Relaxed surfaces of CuAlSeS (I212121)

Miller indices refer to the conventional cell with roughly a = 5.4 Å, b = 5.4 Å, c = 10.7 Å. A slab's termination, or an adsorbate's site, needn't be the most stable one. Unless it was free, the lattice is the bulk crystal's, which may come from another functional.

A (011) slab (6 Al, 6 Cu, 6 S and 6 Se atoms), relaxed in r2SCAN+rVV10 with the first 8 atoms held:
24
Lattice="5.4156 0 0 2.7078 6.0137 0 0 0 27.9378" pbc="T T F"
Cu 2.708 4.117 11.912
Se 4.079 0.052 12.446
Cu 5.416 2 12.981
S 4.062 3.696 13.708
Al 5.416 5.435 14.284
Se 1.336 1.275 14.867
Al 2.708 3.128 15.45
S 6.769 4.868 16.026
Se 6.392 3.638 7.211
Cu 2.658 2.365 7.951
Cu 2.292 5.053 8.527
S 4.151 1.173 8.928
Al 5.531 2.996 9.315
Se 4.086 4.807 10.025
Al 2.69 0.704 10.626
S 1.342 2.437 11.182
Cu 5.375 0.579 16.81
Se 4.07 2.563 17.307
Cu 5.622 4.391 17.966
S 1.459 0.105 18.448
Al 2.697 1.927 19.183
Al 7.697 5.721 19.57
Se 6.706 3.657 19.98
S 4.081 1.266 20.762

A (012) slab (12 Al, 12 Cu, 12 S and 12 Se atoms), relaxed in r2SCAN+rVV10:
48
Lattice="5.4156 0 0 0 15.2625 0 0 0 23.9008" pbc="T T F"
Se 4.141 1.939 6.876
S 4.073 5.767 6.866
Se 3.978 9.483 6.917
S 4.059 13.504 7.291
Al 4.933 4.007 7.723
Cu 5.112 7.565 7.732
Cu 4.917 11.472 7.663
Al 4.995 0.094 8.061
Cu 3.04 5.817 8.865
Al 2.868 9.455 8.941
Cu 2.976 1.838 9.002
S 1.541 0.026 9.106
Se 1.443 3.83 9.096
S 1.478 7.606 9.109
Se 1.379 11.367 9.106
Al 2.716 13.283 9.078
Cu 0.013 0.097 10.791
Al 0.079 7.717 10.887
S 4.091 9.497 10.922
S 4.165 2.02 10.985
Se 4.103 5.739 11.046
Se 4.115 13.35 11.017
Al 0.123 3.85 11.079
Cu 0.057 11.316 11.127
Al 2.83 1.934 12.822
Cu 2.765 9.732 12.773
Se 1.395 0.045 12.855
S 1.457 3.765 12.916
Se 1.407 7.697 12.884
S 1.383 11.55 12.979
Al 2.787 13.33 13.014
Cu 2.72 5.687 13.11
Se 4.151 1.955 14.804
S 4.249 5.759 14.795
Al 0.009 7.764 14.823
Se 4.087 9.68 14.795
S 4.185 13.441 14.792
Cu 0.268 3.947 14.898
Al 0.16 11.592 14.96
Cu 0.332 15.23 15.036
Al 2.287 5.691 15.84
Al 2.225 1.777 16.178
Cu 2.209 9.575 16.238
Cu 2.404 13.482 16.169
S 1.352 7.543 16.61
S 1.365 0.018 17.035
Se 1.434 3.845 17.025
Se 1.271 11.564 16.984

A (110) slab (6 Al, 6 Cu, 6 S and 6 Se atoms), relaxed in r2SCAN+rVV10 with the first 8 atoms held:
24
Lattice="6.5952 0 0 -2.1407 6.2381 0 0 0 23.7748" pbc="T T F"
Se 3.848 0.771 10.903
Al -0.494 1.532 10.915
Se -0.505 3.91 10.928
Cu 1.82 4.589 10.915
S 0.58 0.812 12.791
Al 2.721 1.587 12.831
Cu 4.861 4.768 12.831
S 2.759 3.864 12.872
Se 3.872 0.846 6.649
Se -0.541 3.968 7.028
Cu 5.766 1.677 7.711
Al 1.412 5.098 7.731
Cu 2.847 1.392 8.737
S 2.799 3.832 8.974
Al 4.911 4.679 8.972
S 0.605 0.725 9.101
Se 3.901 0.774 14.733
Se -0.536 3.773 14.749
Al 1.677 4.63 14.743
Cu -0.255 1.257 14.908
Al 4.64 5.08 16.096
Cu 2.302 1.789 16.174
S 2.754 3.981 16.597
S 0.513 0.787 16.978

A (101) slab (6 Al, 6 Cu, 6 S and 6 Se atoms), relaxed in r2SCAN+rVV10 with the first 10 atoms held:
24
Lattice="5.4248 0 0 -2.7124 6.0116 0 0 0 28.127" pbc="T T F"
Cu -1.356 3.734 11.387
Se 2.712 1.794 11.905
Al 1.356 5.946 12.503
S 0.058 4.182 13.13
Al 1.356 2.418 13.756
Se 0 0.559 14.354
Cu -1.356 4.631 14.872
S 2.655 2.963 15.547
Cu 4.069 1.294 16.222
Se 0 5.366 16.74
Se 2.685 4.262 7.016
S 2.706 0.572 8.203
Al 3.616 2.574 8.242
Al 1.382 4.937 8.843
Se 0.066 3.017 9.56
Cu 1.39 1.029 10.01
S 2.646 5.406 10.708
Al 1.387 3.54 17.347
S 0.112 1.736 17.916
Al 1.433 0.013 18.675
Se 2.844 4.046 19.193
Cu 3.847 1.776 19.333
Cu 1.202 5.303 20.094
S 2.38 0.665 20.575

A (001) slab (6 Al, 6 Cu, 6 S and 6 Se atoms), relaxed in r2SCAN+rVV10:
24
Lattice="5.4156 0 0 0 5.4248 0 0 0 30.2418" pbc="T T F"
Se 1.71 2.883 6.794
Al 2.392 1.829 8.63
Cu 0.517 3.631 8.641
S 1.374 0.095 9.719
S 4.176 2.682 9.757
Cu 2.682 4.02 10.872
Al 0.003 1.305 11.067
Se 1.38 2.684 12.443
Se 4.024 5.375 12.43
Al 0.001 4.041 13.828
Cu 2.716 1.325 13.935
S 4.062 2.742 15.121
S 1.354 5.344 15.121
Cu 5.407 1.325 16.307
Al 2.707 4.041 16.414
Se 1.327 2.684 17.799
Se 4.099 5.375 17.812
Al 2.705 1.305 19.175
Cu 0.025 4.02 19.37
S 1.334 0.095 20.523
S 3.947 2.682 20.484
Al 0.316 1.829 21.611
Cu 2.191 3.631 21.6
Se 0.997 2.883 23.447

A (011) slab (10 Al, 10 Cu, 10 S and 10 Se atoms), relaxed in r2SCAN+rVV10 with the first 16 atoms held:
40
Lattice="5.4156 0 0 2.7078 6.0137 0 0 0 37.6212" pbc="T T F"
Al 5.416 5.435 14.284
Se 1.336 1.275 14.867
Al 2.708 3.128 15.45
S 6.769 4.868 16.026
Cu 5.416 0.55 16.753
Se 4.079 2.498 17.288
Cu 5.416 4.447 17.823
S 1.354 0.129 18.55
Al 2.708 1.869 19.126
Se 6.752 3.722 19.709
Al 2.708 5.575 20.292
S 4.062 1.301 20.868
Cu 5.416 2.996 21.595
Se 4.079 4.945 22.13
Cu 2.708 0.88 22.664
S 1.354 2.576 23.392
Se 6.407 3.639 7.209
Cu 2.67 2.364 7.952
Cu 2.303 5.059 8.524
S 4.164 1.177 8.933
Al 5.548 2.998 9.315
Se 4.103 4.814 10.014
Al 2.702 0.71 10.63
S 1.352 2.442 11.187
Cu 2.735 4.125 11.887
Se 4.082 0.046 12.45
Cu 5.414 2.003 12.979
S 4.061 3.699 13.708
Al 2.696 4.322 23.97
Se 4.03 0.16 24.569
Al 5.432 2.003 25.137
S 4.07 3.74 25.699
Cu 5.365 5.461 26.512
Se 1.369 1.443 26.999
Cu 2.933 3.277 27.648
S 6.88 4.993 28.138
Al 5.404 0.805 28.872
Al 4.988 4.596 29.251
Se 3.997 2.533 29.669
S 1.374 0.142 30.447
